Relaxed structures: I41/amd ZrSiO4(110) on I4/mmm Ba2SnO4(001)

3 cells of ZrSiO4(110) on 5 of Ba2SnO4(001), with [001] along [1-10]; the film is strained by +4.5% and −2.2% in the plane and −1.7% along its normal. The learned potential PET-MAD placed the film on the substrate, for up to three pairs of terminations. DFT then relaxed up to 6 Å on each side of the interface, with the rest of the substrate held and the rest of the film rigid, and the same atoms of each slab alone.

The interface (30 Ba, 156 O, 24 Si, 15 Sn and 24 Zr atoms), relaxed in r2SCAN+rVV10:
249
Lattice="4.1438 4.1438 0 -12.4314 8.2876 0 0 0 51.2" pbc="T T F"
O -0.004 0.004 6.627
O -4.148 4.147 6.627
O -0.004 4.147 6.627
O -8.292 8.291 6.627
O -4.148 8.291 6.627
Ba -2.071 2.072 6.724
Ba 2.072 2.072 6.724
Ba -6.215 6.216 6.724
Ba -2.071 6.216 6.724
Ba -6.215 10.36 6.724
O -0.002 2.074 8.669
Sn -4.148 4.145 8.666
O -2.075 4.144 8.668
Sn -0.004 4.145 8.666
O 2.069 4.144 8.668
Sn 4.14 4.145 8.666
O -8.29 6.217 8.669
O -4.146 6.217 8.669
O -0.002 6.217 8.669
O -10.362 8.288 8.668
Sn -8.291 8.289 8.666
O -6.219 8.288 8.668
Sn -4.148 8.289 8.666
O -2.075 8.288 8.668
O -8.29 10.361 8.669
Ba -2.076 2.071 10.611
Ba 2.067 2.071 10.611
Ba -6.22 6.215 10.611
Ba -2.076 6.215 10.611
Ba -6.22 10.359 10.611
O -0.001 0.005 10.735
O -4.145 4.149 10.735
O -0.001 4.149 10.735
O -8.288 8.293 10.735
O -4.145 8.293 10.735
O -2.072 2.072 13.232
O 2.072 2.072 13.232
O -6.216 6.216 13.232
O -2.072 6.216 13.232
O -6.216 10.36 13.232
Ba 0 0 13.356
Ba -4.144 4.144 13.356
Ba 0 4.144 13.356
Ba -8.288 8.288 13.356
Ba -4.144 8.288 13.356
Sn -2.072 2.072 15.302
O 0 2.072 15.302
Sn 2.072 2.072 15.302
O -6.216 4.144 15.302
O -2.072 4.144 15.302
O 2.072 4.144 15.302
O -8.288 6.216 15.302
Sn -6.216 6.216 15.302
O -4.144 6.216 15.302
Sn -2.072 6.216 15.302
O 0 6.216 15.302
O -10.36 8.288 15.302
O -6.216 8.288 15.302
O -8.288 10.36 15.302
Sn -6.216 10.36 15.302
Ba 0 0 17.249
Ba -4.144 4.144 17.249
Ba 0 4.144 17.249
Ba -8.288 8.288 17.249
Ba -4.144 8.288 17.249
O -2.072 2.072 17.373
O 2.072 2.072 17.373
O -6.216 6.216 17.373
O -2.072 6.216 17.373
O -6.216 10.36 17.373
O 0.012 0.013 19.807
O -4.186 4.135 19.829
O -8.225 8.195 19.808
O -0.115 4.203 19.929
Ba -2.035 2.004 20.025
Ba -6.207 6.219 20.04
Ba -2.066 6.176 20.038
O -3.948 8.129 20.002
Ba -10.351 10.315 19.976
Ba -6.156 10.323 19.994
Sn -4.146 4.092 21.823
O 2.075 4.081 21.825
O -8.249 10.318 21.753
O 0.018 2.017 21.879
O -8.22 6.19 21.898
O -6.149 8.243 21.866
O -10.325 8.251 21.859
Sn -8.24 8.269 21.868
Sn -8.272 12.371 21.867
Sn 0.012 4.083 21.981
O -2.137 4.065 22.078
O 0.002 6.226 22.113
Sn -4.07 8.261 22.07
O -4.115 6.088 22.237
O -6.109 4.082 22.267
O -8.233 8.353 23.873
Ba -10.339 10.245 23.886
Ba -6.188 10.42 23.904
O -8.271 12.279 23.874
O 0.095 4.016 23.966
O -4.269 8.411 24.041
Ba -1.927 1.803 24.077
Ba -6.303 6.532 24.121
Ba -2.017 5.909 24.151
O -2.847 3.693 25.646
O -1.054 6.76 26.443
O 0.654 1.331 26.491
O 2.122 4.506 26.499
O -9.083 7.174 26.503
O -6.403 8.154 26.482
O -3.643 6.094 26.587
Zr -3.873 4.083 27.151
Si -0.676 0.815 27.333
Si -7.744 7.698 27.326
Si -2.293 6.421 27.437
Zr 1.335 2.928 27.642
Zr -5.595 9.704 27.672
O 3.455 3.563 28.236
O -7.728 9.095 28.236
O -0.703 2.181 28.266
O -2.102 4.982 28.25
O -7.694 6.334 28.252
O -2.28 7.711 28.383
O -3.346 2.83 28.838
O 0.532 4.265 28.935
O -10.311 9.784 28.919
O -6.388 11.162 28.934
O -5.007 5.62 28.964
O -4.822 8.392 28.967
Zr -1.476 3.606 29.736
Zr -6.903 4.95 29.76
Si 0.635 5.667 29.767
Si -4.88 6.978 29.803
Si -10.421 8.404 29.783
Zr -8.343 10.472 29.788
O -2.148 1.633 30.631
O -0.734 5.533 30.61
O -11.787 8.279 30.624
O -9.062 8.55 30.629
O -6.264 6.932 30.655
O -3.543 7.159 30.695
O -0.036 2.754 31.185
O 2.687 3.011 31.186
O -5.573 4.129 31.227
O -2.835 4.378 31.193
O -8.375 5.797 31.187
O -6.957 9.678 31.198
Zr -0.749 0.813 32.06
Si 1.324 2.885 32.061
Si -4.201 4.266 32.061
Zr -2.131 6.338 32.06
Zr -7.656 7.719 32.06
Si -5.582 9.791 32.061
O 1.193 1.518 32.922
O -4.332 2.899 32.922
O 1.453 4.251 32.922
O -4.072 5.633 32.922
O -9.597 7.014 32.922
O -5.714 8.424 32.922
O -1.571 2.21 33.494
O -1.309 4.942 33.496
O -6.834 6.324 33.496
O -2.952 7.735 33.494
O -8.478 9.117 33.494
O -8.215 11.849 33.496
Si -1.439 3.576 34.357
Si -6.964 4.957 34.357
Zr 0.634 5.649 34.356
Zr -4.891 7.03 34.356
Zr -10.416 8.412 34.356
Si -8.345 10.482 34.357
O -2.804 3.445 35.219
O -0.074 3.707 35.219
O -5.599 5.088 35.219
O -4.185 8.97 35.219
O -9.71 10.351 35.219
O -6.98 10.613 35.219
O 0.618 0.945 35.789
O 2.032 4.825 35.788
O -3.493 6.206 35.788
O -0.764 6.47 35.789
O -9.018 7.587 35.788
O -6.289 7.851 35.789
Si -0.748 0.813 36.652
Zr 1.323 2.885 36.651
Zr -4.203 4.266 36.651
Si -2.129 6.338 36.652
Si -7.654 7.719 36.652
Zr -5.584 9.791 36.651
O -0.619 2.179 37.513
O 3.265 3.59 37.513
O -2.26 4.971 37.513
O -7.785 6.353 37.513
O -2 7.705 37.513
O -7.525 9.086 37.513
O -3.381 2.87 38.087
O 0.501 4.282 38.085
O -5.024 5.663 38.085
O -10.549 7.045 38.085
O -4.762 8.396 38.087
O -10.287 9.777 38.087
Zr -1.438 3.577 38.947
Zr -6.963 4.958 38.947
Si 0.633 5.648 38.948
Si -4.892 7.029 38.948
Si -10.417 8.41 38.948
Zr -8.345 10.483 38.947
O -2.147 1.634 39.813
O -0.73 5.518 39.814
O -6.255 6.899 39.814
O -3.529 7.159 39.813
O -11.78 8.281 39.814
O -9.054 8.54 39.813
O -0.038 2.756 40.368
O 2.688 3.017 40.37
O -5.563 4.137 40.368
O -2.837 4.398 40.37
O -8.363 5.779 40.37
O -6.945 9.662 40.368
Si 1.325 2.885 41.22
Si -4.201 4.266 41.22
Si -5.582 9.791 41.22
Zr -0.75 0.815 41.256
Zr -2.131 6.34 41.256
Zr -7.656 7.721 41.256
O 1.221 1.504 42.072
O -4.304 2.885 42.072
O 1.423 4.267 42.071
O -4.102 5.648 42.071
O -9.627 7.029 42.071
O -5.685 8.411 42.072
O -1.402 2.195 42.745
O -2.784 7.72 42.745
O -8.309 9.101 42.745
O -1.48 4.963 42.754
O -7.005 6.344 42.754
O -8.386 11.869 42.754
Zr 0.632 5.647 43.411
Zr -4.893 7.028 43.411
Zr -10.418 8.409 43.411
Si -1.44 3.576 43.688
Si -6.965 4.957 43.688
Si -8.346 10.482 43.688
O -2.783 3.087 44.484
O -0.093 4.059 44.481
O -5.618 5.44 44.481
O -4.164 8.611 44.484
O -9.689 9.993 44.484
O -6.999 10.965 44.481

The strained slab of I41/amd ZrSiO4(110) alone (96 O, 24 Si and 24 Zr atoms), relaxed in r2SCAN+rVV10:
144
Lattice="4.1438 4.1438 0 -12.4314 8.2876 0 0 0 32" pbc="T T F"
O 0.68 1.184 7.035
O 2.117 4.386 7.033
O -3.408 5.767 7.033
O -0.701 6.709 7.035
O -8.933 7.149 7.033
O -6.226 8.09 7.035
Si -0.674 0.714 7.823
Si -2.055 6.239 7.823
Si -7.58 7.62 7.823
Zr 1.398 2.786 8.085
Zr -4.127 4.167 8.085
Zr -5.509 9.692 8.085
O -0.707 2.101 8.754
O -2.024 4.853 8.756
O -7.549 6.234 8.756
O -2.088 7.626 8.754
O -7.613 9.008 8.754
O -8.93 11.759 8.756
O -3.329 2.787 9.436
O 0.599 4.167 9.435
O -4.926 5.548 9.435
O -4.711 8.312 9.436
O -10.236 9.693 9.436
O -6.307 11.073 9.435
Zr -1.365 3.477 10.252
Zr -6.89 4.858 10.252
Si 0.707 5.548 10.284
Si -4.818 6.93 10.284
Si -10.343 8.311 10.284
Zr -8.271 10.383 10.252
O -2.072 1.532 11.133
O -0.657 5.421 11.134
O -6.182 6.802 11.134
O -3.453 7.057 11.133
O -11.707 8.183 11.134
O -8.978 8.438 11.133
O 0.035 2.656 11.691
O 2.762 2.915 11.692
O -5.49 4.037 11.691
O -2.763 4.297 11.692
O -8.288 5.678 11.692
O -6.871 9.562 11.691
Zr -0.675 0.714 12.557
Si 1.399 2.786 12.557
Si -4.127 4.167 12.557
Zr -2.056 6.239 12.557
Zr -7.582 7.62 12.557
Si -5.508 9.692 12.557
O 1.267 1.419 13.418
O 1.527 4.152 13.418
O -3.998 5.534 13.418
O -9.523 6.915 13.418
O -0.114 6.944 13.418
O -5.639 8.325 13.418
O -1.497 2.111 13.99
O -1.235 4.843 13.992
O -6.76 6.225 13.992
O -2.878 7.636 13.99
O -8.403 9.018 13.99
O -8.141 11.75 13.992
Si -1.365 3.477 14.853
Si -6.89 4.858 14.853
Zr 0.708 5.55 14.853
Zr -4.817 6.931 14.853
Zr -10.342 8.312 14.853
Si -8.271 10.383 14.853
O -2.73 3.346 15.715
O 0.001 3.608 15.715
O -5.525 4.989 15.715
O -4.111 8.871 15.715
O -9.636 10.252 15.715
O -6.906 10.514 15.715
O 0.692 0.846 16.286
O 2.106 4.726 16.284
O -3.419 6.107 16.284
O -0.689 6.371 16.286
O -8.944 7.488 16.284
O -6.214 7.752 16.286
Si -0.673 0.714 17.148
Zr 1.397 2.786 17.148
Zr -4.128 4.167 17.148
Si -2.055 6.239 17.148
Si -7.58 7.62 17.148
Zr -5.51 9.692 17.148
O -0.545 2.08 18.009
O 3.339 3.491 18.009
O -2.186 4.872 18.009
O -7.711 6.253 18.009
O -1.926 7.606 18.009
O -7.451 8.987 18.009
O -3.307 2.772 18.583
O 0.575 4.183 18.581
O -4.95 5.564 18.581
O -4.688 8.297 18.583
O -10.213 9.678 18.583
O -6.331 11.089 18.581
Zr -1.364 3.478 19.444
Zr -6.889 4.859 19.444
Si 0.707 5.549 19.444
Si -4.818 6.93 19.444
Si -10.343 8.311 19.444
Zr -8.27 10.384 19.444
O -2.073 1.535 20.309
O -0.656 5.419 20.31
O -6.181 6.801 20.31
O -3.454 7.06 20.309
O -11.706 8.182 20.31
O -8.979 8.441 20.309
O 0.036 2.657 20.865
O 2.762 2.917 20.866
O -5.489 4.038 20.865
O -2.763 4.299 20.866
O -8.288 5.68 20.866
O -6.87 9.563 20.865
Si 1.399 2.786 21.716
Si -4.126 4.167 21.716
Si -5.508 9.692 21.716
Zr -0.676 0.716 21.752
Zr -2.057 6.241 21.752
Zr -7.582 7.622 21.752
O 1.295 1.405 22.568
O 1.497 4.168 22.567
O -4.028 5.549 22.567
O -9.553 6.93 22.567
O -0.086 6.93 22.568
O -5.611 8.312 22.568
O -1.328 2.095 23.242
O -1.406 4.864 23.25
O -6.931 6.245 23.25
O -2.709 7.621 23.242
O -8.235 9.002 23.242
O -8.312 11.77 23.25
Zr 0.706 5.548 23.907
Zr -4.819 6.929 23.907
Zr -10.344 8.31 23.907
Si -1.366 3.477 24.184
Si -6.891 4.858 24.184
Si -8.272 10.383 24.184
O -2.708 2.987 24.98
O -0.018 3.96 24.977
O -5.544 5.341 24.977
O -4.09 8.512 24.98
O -9.615 9.894 24.98
O -6.925 10.866 24.977
